Relaxed structures from a DFT study of these cases:
- the reaction Zn* + pyridine(g) → Zn(py)* (py = pyridine) at a top Zn atom (originally bonded to 4 Cl) on δ-ZnCl2(100)
- the reaction Zn(py)* + 2 Cl* → Zn vacancy + ZnCl2(py)(g) (py = pyridine) at a top Zn atom (originally bonded to 4 Cl) on δ-ZnCl2(100)
- the reaction Zn* + 2 Cl* → Zn vacancy + ZnCl2(g) at a top Zn atom (originally bonded to 4 Cl) on δ-ZnCl2(100)
- the reaction Zn* + 2 Cl* + pyridine(g) → Zn vacancy + ZnCl2(py)(g) (py = pyridine) at a top Zn atom (originally bonded to 4 Cl) on δ-ZnCl2(100)
- the vacancy left by removing a top Zn atom (originally bonded to 4 Cl) and 2 Cl on δ-ZnCl2(100)
- the etch reaction ZnCl2(s) + pyridine(g) → ZnCl2(py)(g) (py = pyridine) of bulk ZnCl2 (Pna21)
- a top Zn atom (originally bonded to 4 Cl) carrying 1 py (py = pyridine) on δ-ZnCl2(100)

They can include metastable forms and reference structures, such as a clean host or a free molecule. Learned potentials proposed many of the starting structures, and made any amorphous part.

A slab (C5Cl48H5NZn24), relaxed in r2SCAN+rVV10 with the first 25 atoms held:
83
Lattice="14.2558 0 0 6.3256 12.7756 0 0 0 30" pbc="T T F"
Cl 6.195 4.799 6
Cl 2.006 2.344 6.452
Cl 12.91 4.214 7.251
Cl 17.442 6.959 7.283
Cl 15.6 10.086 7.442
Zn 5.166 5.854 7.519
Cl 10.482 6.869 7.508
Cl 8.412 10.094 7.647
Cl 7.174 0.684 7.755
Zn 14.795 3.113 7.762
Cl 14.066 0.387 8.644
Zn 17.054 8.763 8.643
Zn 15.07 12.024 8.582
Zn 12.102 5.801 8.713
Zn 9.831 8.683 8.748
Cl 10.554 0.621 8.873
Cl 4.771 3.65 9.021
Cl 8.427 3.988 9.052
Cl 6.236 7.026 9.148
Cl 18.858 10.069 9.106
Zn 7.963 11.846 9.054
Zn 6.776 2.445 9.185
Cl 13.71 7.322 9.242
Cl 11.514 10.148 9.256
Cl 3.399 0.429 9.473
Zn 18.571 12.203 9.76
Cl 15.351 3.518 9.912
Zn 3.108 2.534 10.235
Zn 7.903 5.888 10.192
Zn 13.25 9.262 10.387
Cl 11.499 4.54 10.52
Cl 16.613 7.684 10.629
Cl 14.711 11.043 10.586
Cl 9.353 7.569 10.696
Cl 7.602 10.678 10.978
Cl 6.272 1.275 11.056
Cl 18.687 12.599 12.004
Cl 7.077 5.121 12.187
Cl 9.402 2.258 12.334
Cl 5.497 8.433 12.279
Cl 3.551 3.026 12.429
Cl 14.546 5.61 12.364
Zn 12.377 5.016 12.557
Zn 17.528 8.177 12.633
Cl 13.405 8.93 12.629
Cl 10.86 11.707 12.839
Zn 8.667 11.337 12.888
Zn 7.33 1.589 13.019
Cl 1.107 0.401 13.46
Cl 16.493 9.983 13.53
Cl 10.985 6.469 13.623
Cl 12.621 3.14 13.83
Zn 18.098 11.519 13.931
Cl 13.905 12.319 13.92
Zn 2.638 1.906 14.188
Cl 3.234 6.518 14.198
Cl 8.562 9.446 14.185
Zn 10.54 2.384 14.277
Zn 6.463 8.648 14.299
Zn 7.573 4.822 14.393
Zn 15.435 5.561 14.441
Zn 12.446 8 14.446
Cl 6.31 2.894 14.592
Zn 11.886 11.928 15.082
Cl 10.889 0.384 15.313
Cl 5.324 10.408 15.288
Cl 15.853 3.558 15.44
Cl 9.43 4.012 15.486
Cl 6.743 6.666 15.47
Cl 3.831 0.676 15.702
Cl 14.033 6.879 15.7
Cl 11.624 9.651 15.742
H 14.013 10.579 16.616
N 13.001 12.364 16.834
C 14.006 11.528 17.137
H 5.811 1.428 17.165
C 6.631 0.781 17.442
C 14.992 11.85 18.051
H 15.785 11.142 18.251
C 7.587 1.18 18.362
C 8.625 0.315 18.671
H 7.513 2.16 18.814
H 9.393 0.605 19.377

A slab (C5Cl48H5NZn24), relaxed in r2SCAN+rVV10 with the first 25 atoms held:
83
Lattice="14.2558 0 0 6.3256 12.7756 0 0 0 30" pbc="T T F"
Cl 6.195 4.799 6
Cl 2.006 2.344 6.452
Cl 12.91 4.214 7.251
Cl 17.442 6.959 7.283
Cl 15.6 10.086 7.442
Zn 5.166 5.854 7.519
Cl 10.482 6.869 7.508
Cl 8.412 10.094 7.647
Cl 7.174 0.684 7.755
Zn 14.795 3.113 7.762
Cl 14.066 0.387 8.644
Zn 17.054 8.763 8.643
Zn 15.07 12.024 8.582
Zn 12.102 5.801 8.713
Zn 9.831 8.683 8.748
Cl 10.554 0.621 8.873
Cl 4.771 3.65 9.021
Cl 8.427 3.988 9.052
Cl 6.236 7.026 9.148
Cl 18.858 10.069 9.106
Zn 7.963 11.846 9.054
Zn 6.776 2.445 9.185
Cl 13.71 7.322 9.242
Cl 11.514 10.148 9.256
Cl 3.399 0.429 9.473
Zn 18.57 12.203 9.758
Cl 15.346 3.515 9.914
Zn 3.106 2.536 10.236
Zn 7.901 5.886 10.194
Zn 13.25 9.261 10.387
Cl 11.493 4.544 10.519
Cl 16.62 7.682 10.627
Cl 14.707 11.049 10.587
Cl 9.351 7.567 10.696
Cl 7.614 10.669 10.975
Cl 6.273 1.267 11.06
Cl 18.679 12.599 12.001
Cl 7.082 5.098 12.186
Cl 9.398 2.22 12.321
Cl 5.511 8.427 12.278
Cl 3.561 3.052 12.418
Cl 14.546 5.635 12.35
Zn 12.38 5.035 12.547
Zn 17.539 8.179 12.629
Cl 13.398 8.949 12.63
Cl 10.863 11.709 12.846
Zn 8.663 11.359 12.882
Zn 7.321 1.586 13.025
Cl 1.1 0.433 13.394
Cl 16.495 9.985 13.512
Cl 10.992 6.481 13.623
Cl 12.634 3.14 13.791
Zn 18.098 11.513 13.929
Cl 13.893 12.327 13.993
Zn 2.609 1.942 14.165
Zn 10.56 2.387 14.244
Cl 3.24 6.52 14.192
Cl 8.565 9.481 14.203
Zn 6.474 8.655 14.296
Zn 7.576 4.815 14.395
Zn 15.433 5.581 14.43
Zn 12.464 8.004 14.452
Cl 6.33 2.881 14.62
Zn 11.862 11.939 15.076
Cl 10.895 0.395 15.306
Cl 5.328 10.412 15.284
Cl 15.813 3.574 15.423
Cl 9.452 4.004 15.467
Cl 6.767 6.672 15.464
Cl 3.802 0.747 15.672
Cl 14.031 6.871 15.704
Cl 11.656 9.652 15.755
H 7.968 0.599 16.294
N 12.62 12.402 16.995
C 7.413 0.335 17.183
H 10.996 11.477 17.87
C 11.898 12.043 18.066
C 7.853 0.706 18.443
H 8.766 1.278 18.539
C 12.271 12.373 19.356
C 7.108 0.331 19.55
H 11.655 12.059 20.187
H 7.424 0.607 20.548

A slab (C5Cl48H5NZn24), relaxed in r2SCAN+rVV10 with the first 25 atoms held:
83
Lattice="14.2558 0 0 6.3256 12.7756 0 0 0 30" pbc="T T F"
Cl 6.195 4.799 6
Cl 2.006 2.344 6.452
Cl 12.91 4.214 7.251
Cl 17.442 6.959 7.283
Cl 15.6 10.086 7.442
Zn 5.166 5.854 7.519
Cl 10.482 6.869 7.508
Cl 8.412 10.094 7.647
Cl 7.174 0.684 7.755
Zn 14.795 3.113 7.762
Cl 14.066 0.387 8.644
Zn 17.054 8.763 8.643
Zn 15.07 12.024 8.582
Zn 12.102 5.801 8.713
Zn 9.831 8.683 8.748
Cl 10.554 0.621 8.873
Cl 4.771 3.65 9.021
Cl 8.427 3.988 9.052
Cl 6.236 7.026 9.148
Cl 18.858 10.069 9.106
Zn 7.963 11.846 9.054
Zn 6.776 2.445 9.185
Cl 13.71 7.322 9.242
Cl 11.514 10.148 9.256
Cl 3.399 0.429 9.473
Zn 18.566 12.203 9.762
Cl 15.318 3.513 9.91
Zn 3.09 2.546 10.2
Zn 7.933 5.908 10.17
Zn 13.264 9.263 10.376
Cl 11.458 4.509 10.476
Cl 16.606 7.719 10.641
Cl 14.702 11.074 10.591
Cl 9.364 7.603 10.694
Cl 7.532 10.672 10.955
Cl 6.276 1.322 11.159
Cl 18.722 12.543 12.012
Cl 7.241 5.185 12.209
Cl 14.509 5.666 12.31
Cl 5.508 8.425 12.298
Cl 3.488 3.137 12.365
Cl 9.278 1.891 12.519
Zn 12.372 4.96 12.499
Zn 17.532 8.202 12.645
Cl 13.374 9.033 12.617
Zn 8.557 11.328 12.842
Cl 10.746 11.747 12.924
Zn 7.138 1.501 13.286
Cl 1.085 0.383 13.579
Cl 11.025 6.449 13.554
Cl 16.499 9.994 13.572
Cl 12.606 3.026 13.651
Zn 18.115 11.515 13.968
Zn 2.536 2.067 14.116
Cl 3.263 6.483 14.145
Cl 8.605 9.42 14.123
Zn 10.559 2.316 14.311
Zn 6.499 8.61 14.307
Zn 7.753 4.897 14.415
Zn 15.445 5.586 14.371
Zn 12.562 7.894 14.385
Cl 6.34 3.147 14.643
Cl 13.451 12.501 14.732
Zn 11.245 11.815 15.215
Cl 5.399 10.4 15.291
Cl 11.008 0.357 15.403
Cl 15.623 3.582 15.379
Cl 9.593 4.036 15.486
Cl 6.866 6.712 15.527
Cl 3.994 1.289 15.598
Cl 14.098 6.828 15.701
Cl 11.866 9.479 15.765
H 8.338 11.803 15.949
C 8.787 11.545 16.9
N 10.124 11.48 16.94
H 6.925 11.356 17.921
C 8.001 11.309 18.013
H 11.805 11.146 18.089
C 10.724 11.203 18.105
C 8.623 11.027 19.221
C 10.009 10.984 19.268
H 8.035 10.844 20.112
H 10.538 10.778 20.189
